Relaxed structures from a DFT study of one Co atom on free-standing monolayer 1H-WSe2 with a vacancy of one W and three of its Se neighbours (cut from the upper face)

They can include metastable forms and reference structures, such as a clean host or a free molecule. Learned potentials proposed many of the starting structures, and made any amorphous part.

A slab (CoSe51W26, net moment 1 μB), relaxed in r2SCAN+rVV10:
78
Lattice="14.8463 8.5715 0 -14.8463 8.5715 0 0 0 17" pbc="T T F"
Se -1.675 16.119 6.675
Se -1.652 4.742 6.895
Se 8.218 4.748 6.924
Se 1.683 4.753 6.917
Se 9.856 7.627 6.855
Se -11.549 10.413 6.939
Se -1.644 10.48 6.938
Se 11.564 10.455 6.862
Se -3.314 13.288 6.861
Se 0.043 13.401 6.93
Se -4.956 4.749 6.984
Se -8.278 4.792 7.011
Se 4.937 4.76 6.963
Se -9.973 7.628 6.992
Se -6.624 7.611 6.988
Se -3.31 7.608 6.962
Se 0.004 7.62 6.954
Se 3.303 7.641 6.963
Se 6.583 7.642 6.954
Se -8.267 10.469 6.972
Se -4.962 10.456 6.954
Se 1.649 10.506 6.961
Se 4.941 10.518 6.986
Se 8.251 10.506 6.967
Se 3.262 13.423 6.978
Se 0.11 1.563 7.284
W 11.611 8.477 8.428
W -1.593 2.83 8.49
W 9.91 5.722 8.534
W -1.714 14.378 8.455
W 1.695 2.89 8.57
W 4.925 2.857 8.63
W -3.275 5.689 8.62
W 0.006 5.673 8.589
W 3.289 5.728 8.628
W 6.598 5.725 8.609
W -8.281 8.572 8.645
W -4.956 8.566 8.636
W -1.655 8.576 8.611
W 1.649 8.59 8.621
W 4.946 8.593 8.634
W 8.267 8.581 8.597
W -6.603 11.433 8.615
W -3.298 11.437 8.592
W 9.954 11.387 8.613
W -0.019 11.466 8.601
W 3.275 11.482 8.636
Co -0.548 16.756 8.568
W -6.6 5.715 8.659
W -9.956 5.755 8.668
W -11.602 8.604 8.666
W 6.603 11.444 8.652
W 1.625 14.376 8.652
Se -13.584 7.841 10.019
Se -1.603 4.658 10.24
Se 8.28 4.792 10.248
Se 10.014 7.616 10.188
Se 11.76 10.313 10.178
Se -3.268 13.425 10.202
Se -0.103 13.457 10.226
Se 3.214 1.933 10.312
Se -4.909 4.718 10.289
Se 1.624 4.746 10.28
Se -8.269 4.78 10.318
Se 4.951 4.776 10.284
Se -6.608 7.628 10.313
Se -3.287 7.601 10.284
Se -0.006 7.596 10.258
Se 3.292 7.635 10.294
Se 6.625 7.632 10.277
Se -9.973 7.677 10.325
Se -8.259 10.497 10.292
Se -4.939 10.498 10.279
Se -1.653 10.497 10.269
Se 1.616 10.514 10.282
Se 4.932 10.503 10.302
Se 8.296 10.464 10.287
Se 3.205 13.39 10.32

A slab (CoSe51W26, net moment 3 μB), relaxed in r2SCAN+rVV10:
78
Lattice="14.8463 8.5715 0 -14.8463 8.5715 0 0 0 17" pbc="T T F"
Se -1.657 4.748 6.781
Se 1.678 4.742 6.796
Se 0.004 7.622 6.846
Se 9.904 7.63 6.781
Se 11.543 10.476 6.759
Se -6.601 13.325 6.846
Se -3.27 13.316 6.796
Se 0.081 1.701 6.934
Se -4.962 4.748 6.876
Se 4.941 4.737 6.856
Se -9.994 7.603 6.908
Se -6.629 7.607 6.89
Se -3.309 7.612 6.855
Se 3.306 7.622 6.863
Se 6.597 7.628 6.855
Se -11.572 10.375 6.864
Se -8.264 10.457 6.867
Se -4.949 10.466 6.863
Se -1.633 10.492 6.856
Se 1.657 10.497 6.867
Se 4.942 10.506 6.89
Se 8.251 10.492 6.876
Se 6.568 13.349 6.915
Se 0.073 13.402 6.864
Se 3.264 13.422 6.908
Se -1.435 16.219 6.933
Co 0.468 16.869 8.173
W -1.622 2.83 8.377
W 1.62 2.868 8.437
W 11.583 8.558 8.377
W -1.676 14.304 8.437
W -3.276 5.69 8.509
W 0.007 5.669 8.472
W 3.285 5.694 8.514
W 6.597 5.715 8.51
W -4.951 8.562 8.533
W -1.653 8.57 8.51
W 1.651 8.575 8.521
W 4.954 8.575 8.533
W 8.278 8.561 8.509
W -9.917 11.406 8.525
W -6.603 11.423 8.521
W -3.291 11.448 8.514
W 9.951 11.396 8.514
W 0.008 11.454 8.525
W -4.908 14.3 8.472
W -6.6 5.705 8.558
W -11.653 8.501 8.591
W -8.284 8.57 8.552
W 6.603 11.432 8.558
W 3.28 11.457 8.552
W 4.911 14.306 8.589
W 1.656 14.41 8.591
Se -1.604 4.661 10.123
Se 10.006 7.627 10.123
Se 11.747 10.358 10.114
Se 3.191 1.902 10.167
Se -4.908 4.726 10.188
Se 1.606 4.708 10.16
Se 4.943 4.752 10.177
Se 8.278 4.782 10.154
Se -6.604 7.622 10.208
Se -3.285 7.595 10.18
Se -0.005 7.58 10.154
Se 3.293 7.603 10.183
Se 6.625 7.616 10.18
Se -9.953 7.657 10.241
Se -8.263 10.486 10.197
Se -4.94 10.486 10.183
Se -1.645 10.483 10.177
Se 1.632 10.482 10.197
Se 4.941 10.477 10.208
Se 8.298 10.456 10.188
Se 6.596 13.333 10.232
Se -3.276 13.396 10.16
Se -0.054 13.425 10.167
Se 3.237 13.36 10.241
Se 1.416 16.323 10.182

A slab (CoSe51W26, net moment 1 μB), relaxed in r2SCAN+rVV10:
78
Lattice="14.8463 8.5715 0 -14.8463 8.5715 0 0 0 17" pbc="T T F"
Co -1.192 0.69 6.127
Se -3.269 1.887 7.38
Se -1.664 4.796 7.429
Se 1.682 4.796 7.434
Se 9.86 7.614 7.428
Se -3.313 13.288 7.433
Se -4.955 4.749 7.53
Se 4.938 4.746 7.507
Se -9.938 7.597 7.517
Se -6.61 7.604 7.53
Se -3.311 7.625 7.509
Se 0.003 7.643 7.501
Se 3.308 7.639 7.511
Se 6.587 7.626 7.509
Se -11.559 10.393 7.487
Se -8.263 10.459 7.512
Se -4.962 10.458 7.511
Se -1.641 10.493 7.507
Se 1.657 10.497 7.513
Se 4.956 10.494 7.53
Se 8.256 10.488 7.53
Se -6.618 13.318 7.501
Se 0.066 13.386 7.487
Se 3.298 13.379 7.517
Se -8.263 4.77 7.555
Se 0.048 1.745 7.779
Se -1.488 16.229 7.776
W -1.649 2.918 9.051
W 1.67 2.944 9.076
W 0.006 5.695 9.127
W 11.495 8.54 9.05
W -1.716 14.226 9.075
W -4.93 14.29 9.127
W -4.886 2.821 9.163
W -9.935 5.736 9.208
W -6.594 5.708 9.203
W -3.28 5.712 9.168
W 3.284 5.721 9.166
W 6.586 5.716 9.165
W -11.557 8.538 9.204
W -8.267 8.56 9.184
W -4.955 8.565 9.187
W -1.657 8.582 9.165
W 1.655 8.588 9.172
W 4.951 8.58 9.187
W 8.26 8.556 9.168
W -9.924 11.407 9.166
W -6.61 11.416 9.172
W -3.313 11.438 9.166
W 6.606 11.427 9.203
W 0.005 11.462 9.166
W 3.3 11.45 9.184
W 1.674 14.311 9.204
Se -13.68 7.898 10.162
Se -3.092 1.784 10.772
Se 3.178 1.912 10.818
Se -4.912 4.721 10.837
Se -1.605 4.715 10.801
Se 1.613 4.747 10.818
Se 4.936 4.749 10.827
Se 8.259 4.772 10.809
Se -3.29 7.611 10.84
Se -0.003 7.604 10.809
Se 3.292 7.62 10.842
Se 6.61 7.615 10.84
Se 9.961 7.604 10.801
Se -8.273 10.479 10.839
Se -4.953 10.482 10.841
Se -1.645 10.494 10.827
Se 1.634 10.497 10.839
Se 8.302 10.464 10.837
Se -3.305 13.372 10.817
Se -0.068 13.435 10.817
Se -8.256 4.766 10.865
Se -6.605 7.618 10.86
Se -9.947 7.657 10.873
Se 4.947 10.482 10.86
Se 3.242 13.357 10.873

A slab (CoSe51W26, net moment 1 μB), relaxed in r2SCAN+rVV10:
78
Lattice="14.8463 8.5715 0 -14.8463 8.5715 0 0 0 17" pbc="T T F"
Se 0.085 1.763 6.78
Se -3.265 1.885 6.771
Se -1.65 4.733 6.787
Se 1.678 4.75 6.791
Se 4.941 4.74 6.848
Se 0.006 7.631 6.837
Se 9.923 7.633 6.788
Se -1.635 10.493 6.848
Se -6.606 13.322 6.838
Se -3.275 13.314 6.791
Se -1.482 16.189 6.787
Se -4.952 4.738 6.878
Se -8.275 4.777 6.917
Se -10.005 7.602 6.899
Se -6.631 7.602 6.892
Se -3.308 7.605 6.858
Se 3.31 7.629 6.86
Se 6.606 7.633 6.858
Se -11.585 10.372 6.859
Se -8.272 10.455 6.864
Se -4.953 10.461 6.86
Se 1.656 10.507 6.864
Se 4.947 10.513 6.892
Se 8.267 10.491 6.879
Se 0.071 13.418 6.859
Se 3.26 13.435 6.899
Co -0.006 0.01 8.326
W -1.545 2.788 8.376
W 1.571 2.85 8.412
W 11.659 8.517 8.377
W -1.683 14.353 8.414
W -4.879 2.817 8.521
W 4.918 2.84 8.517
W -3.274 5.677 8.508
W 0.01 5.679 8.461
W 3.289 5.696 8.506
W 6.597 5.712 8.506
W -8.298 8.567 8.546
W -4.953 8.561 8.532
W -1.648 8.573 8.506
W 1.65 8.581 8.516
W 4.956 8.58 8.532
W 8.292 8.567 8.509
W -6.607 11.423 8.517
W -3.289 11.446 8.507
W -0.001 11.464 8.517
W 3.278 11.473 8.546
W -4.913 14.294 8.462
W -9.942 5.74 8.582
W -6.594 5.7 8.56
W -11.675 8.51 8.577
W 6.613 11.432 8.56
W 1.639 14.428 8.577
Se -3.063 1.77 10.1
Se 3.163 1.908 10.149
Se -1.58 4.639 10.111
Se 1.599 4.697 10.139
Se 10.038 7.621 10.111
Se -13.539 7.817 10.095
Se -3.269 13.408 10.141
Se -0.071 13.449 10.149
Se -4.899 4.718 10.193
Se -8.254 4.765 10.229
Se 4.94 4.752 10.174
Se 8.277 4.781 10.151
Se -6.612 7.622 10.205
Se -3.28 7.591 10.175
Se -0.002 7.584 10.151
Se 3.292 7.606 10.178
Se 6.632 7.617 10.176
Se -9.983 7.667 10.228
Se -8.275 10.486 10.188
Se -4.941 10.488 10.179
Se -1.646 10.488 10.174
Se 1.627 10.494 10.188
Se 4.939 10.486 10.205
Se 8.31 10.454 10.193
Se 3.214 13.384 10.228

A slab (CoSe51W26, net moment 1 μB), relaxed in r2SCAN+rVV10:
78
Lattice="14.8463 8.5715 0 -14.8463 8.5715 0 0 0 17" pbc="T T F"
Se -0.001 1.85 6.721
Se -13.245 7.647 6.719
Se 13.244 7.648 6.722
Se -3.285 1.897 6.849
Se 3.283 1.897 6.849
Se -0.001 13.352 6.849
Se -8.229 4.751 6.944
Se -1.664 4.764 6.866
Se 1.662 4.764 6.865
Se 8.227 4.751 6.945
Se -9.891 7.63 6.865
Se -0.001 7.643 6.945
Se 9.889 7.63 6.866
Se -3.295 13.321 6.865
Se 3.293 13.321 6.865
Se -4.94 4.742 6.956
Se 4.938 4.742 6.956
Se -6.595 7.616 6.964
Se -3.299 7.625 6.964
Se 3.297 7.625 6.964
Se 6.593 7.616 6.964
Se -8.272 10.478 6.956
Se -4.955 10.475 6.964
Se -1.638 10.496 6.957
Se 1.636 10.496 6.957
Se 4.953 10.475 6.964
Se 8.27 10.478 6.956
Co 0.002 0.001 8.154
W -1.537 2.805 8.432
W 1.536 2.805 8.431
W -11.651 8.501 8.431
W 11.648 8.501 8.432
W -1.662 14.41 8.431
W 1.66 14.411 8.431
W -9.931 5.733 8.549
W -0.001 5.678 8.549
W 9.929 5.733 8.549
W -4.886 2.821 8.6
W 4.884 2.821 8.6
W -6.59 5.703 8.621
W -3.277 5.687 8.601
W 3.276 5.687 8.601
W 6.588 5.703 8.621
W -8.285 8.566 8.601
W -4.95 8.572 8.633
W -1.645 8.586 8.621
W 1.643 8.586 8.621
W 4.948 8.572 8.633
W 8.283 8.566 8.601
W -6.614 11.427 8.621
W 6.612 11.427 8.621
W -3.287 11.463 8.601
W -0.001 11.504 8.6
W 3.285 11.462 8.601
Se -3.045 1.758 10.155
Se 3.042 1.758 10.155
Se -1.587 4.634 10.194
Se 1.585 4.634 10.194
Se -10.042 7.629 10.194
Se 10.04 7.629 10.194
Se -3.22 13.453 10.195
Se 3.218 13.453 10.194
Se -0.001 13.629 10.154
Se -4.912 4.721 10.273
Se 4.91 4.721 10.273
Se -8.285 4.783 10.256
Se 8.283 4.783 10.257
Se -6.627 7.616 10.28
Se -3.284 7.597 10.281
Se -0.001 7.578 10.257
Se 3.282 7.597 10.28
Se 6.625 7.616 10.281
Se -8.303 10.464 10.273
Se -4.939 10.502 10.281
Se -1.634 10.53 10.273
Se 1.632 10.53 10.273
Se 4.937 10.502 10.281
Se 8.301 10.464 10.273

A slab (CoSe51W26, net moment 3 μB), relaxed in r2SCAN+rVV10:
78
Lattice="14.8463 8.5715 0 -14.8463 8.5715 0 0 0 17" pbc="T T F"
Se -1.639 4.843 6.735
Se 9.832 7.569 6.736
Se -3.269 1.887 6.785
Se 1.694 4.759 6.825
Se -3.275 13.296 6.825
Se -4.942 4.716 6.919
Se 4.953 4.733 6.892
Se -9.932 7.599 6.925
Se -6.596 7.584 6.929
Se -3.302 7.624 6.894
Se 3.323 7.626 6.898
Se 6.593 7.618 6.894
Se 0.029 7.651 6.874
Se -11.548 10.413 6.861
Se -8.25 10.44 6.91
Se -4.944 10.452 6.899
Se -1.623 10.487 6.891
Se 1.679 10.496 6.91
Se 4.98 10.491 6.929
Se 8.291 10.493 6.919
Se -6.612 13.292 6.875
Se 0.054 13.365 6.861
Se 3.299 13.372 6.924
Se 0.065 1.746 6.958
Se -8.25 4.763 6.967
Se -1.48 16.213 6.959
W -1.548 2.969 8.358
W 11.501 8.428 8.359
W -4.826 2.786 8.54
W 1.645 2.879 8.458
W -3.257 5.686 8.53
W 0.013 5.694 8.487
W 3.298 5.703 8.549
W 6.604 5.7 8.545
W 8.293 8.548 8.53
W -1.635 8.573 8.544
W -3.29 11.435 8.549
W -4.925 14.285 8.488
W -1.671 14.278 8.458
W -9.93 5.733 8.614
W -6.566 5.69 8.606
W -8.25 8.545 8.585
W -11.562 8.597 8.579
W -4.941 8.558 8.577
W 1.673 8.579 8.56
W 4.964 8.571 8.577
W -9.916 11.402 8.558
W -6.593 11.405 8.56
W 3.321 11.443 8.584
W 6.636 11.413 8.606
W 0.014 11.457 8.558
W 1.62 14.285 8.578
Co -0.957 0.553 8.734
Se -13.753 7.94 9.377
Se -2.813 1.625 10.12
Se 3.184 1.92 10.216
Se -4.858 4.686 10.221
Se -1.583 4.701 10.159
Se 1.609 4.72 10.18
Se 4.952 4.746 10.213
Se -3.268 7.589 10.212
Se 0.014 7.589 10.187
Se 3.306 7.6 10.228
Se 6.64 7.608 10.212
Se 9.984 7.592 10.159
Se 8.36 10.435 10.221
Se -8.257 10.47 10.229
Se -4.929 10.48 10.228
Se -1.634 10.481 10.213
Se 1.651 10.487 10.229
Se -6.566 13.336 10.188
Se -3.283 13.389 10.181
Se -0.071 13.425 10.216
Se -8.241 4.757 10.265
Se -6.581 7.605 10.258
Se -9.959 7.666 10.259
Se 4.969 10.468 10.258
Se 3.228 13.363 10.259

A slab (Se51W26), relaxed in r2SCAN+rVV10:
77
Lattice="14.8463 8.5715 0 -14.8463 8.5715 0 0 0 17" pbc="T T F"
Se -3.292 1.904 6.763
Se -1.666 4.815 6.777
Se 1.689 4.788 6.813
Se 9.845 7.612 6.777
Se -11.554 10.416 6.846
Se -3.299 13.292 6.812
Se 0.052 13.375 6.846
Se -4.959 4.75 6.892
Se -8.266 4.776 6.924
Se 4.943 4.755 6.879
Se -9.935 7.609 6.889
Se -6.61 7.607 6.899
Se -3.314 7.632 6.875
Se 0.005 7.642 6.868
Se 3.308 7.643 6.881
Se 6.582 7.631 6.875
Se -8.26 10.467 6.886
Se -4.962 10.462 6.88
Se -1.644 10.49 6.879
Se 1.654 10.497 6.886
Se 4.956 10.498 6.899
Se 8.256 10.497 6.892
Se -6.613 13.323 6.868
Se 3.292 13.377 6.889
Se 0.065 1.688 7.189
Se -1.428 16.247 7.187
W -1.626 2.92 8.361
W 11.507 8.524 8.361
W -4.881 2.821 8.524
W 4.923 2.847 8.539
W 1.679 2.934 8.456
W -3.284 5.714 8.528
W 0.004 5.693 8.494
W 3.292 5.73 8.541
W 6.592 5.722 8.533
W 9.921 5.727 8.494
W -1.656 8.578 8.533
W 1.654 8.585 8.543
W 8.258 8.564 8.529
W -6.604 11.423 8.543
W -3.314 11.432 8.54
W -0.001 11.462 8.539
W -1.699 14.228 8.455
W -9.939 5.742 8.576
W -6.593 5.711 8.571
W -11.55 8.58 8.563
W -8.263 8.564 8.554
W -4.956 8.568 8.556
W 4.951 8.585 8.556
W 6.607 11.431 8.571
W 3.3 11.451 8.554
W 1.643 14.289 8.563
Se -13.67 7.896 9.487
Se -3.051 1.764 10.103
Se -1.614 4.698 10.146
Se 9.973 7.625 10.146
Se 3.193 1.923 10.2
Se -4.907 4.722 10.201
Se -8.259 4.772 10.231
Se 1.615 4.755 10.187
Se 4.943 4.761 10.2
Se 8.267 4.782 10.178
Se -6.604 7.619 10.23
Se -3.29 7.607 10.207
Se -0.005 7.598 10.178
Se 3.295 7.626 10.215
Se 6.615 7.623 10.207
Se -9.952 7.666 10.237
Se -8.268 10.485 10.208
Se -4.954 10.481 10.215
Se -1.648 10.487 10.199
Se 1.634 10.495 10.207
Se 4.949 10.487 10.23
Se 8.306 10.465 10.201
Se -3.308 13.372 10.186
Se -0.066 13.422 10.2
Se 3.234 13.363 10.237
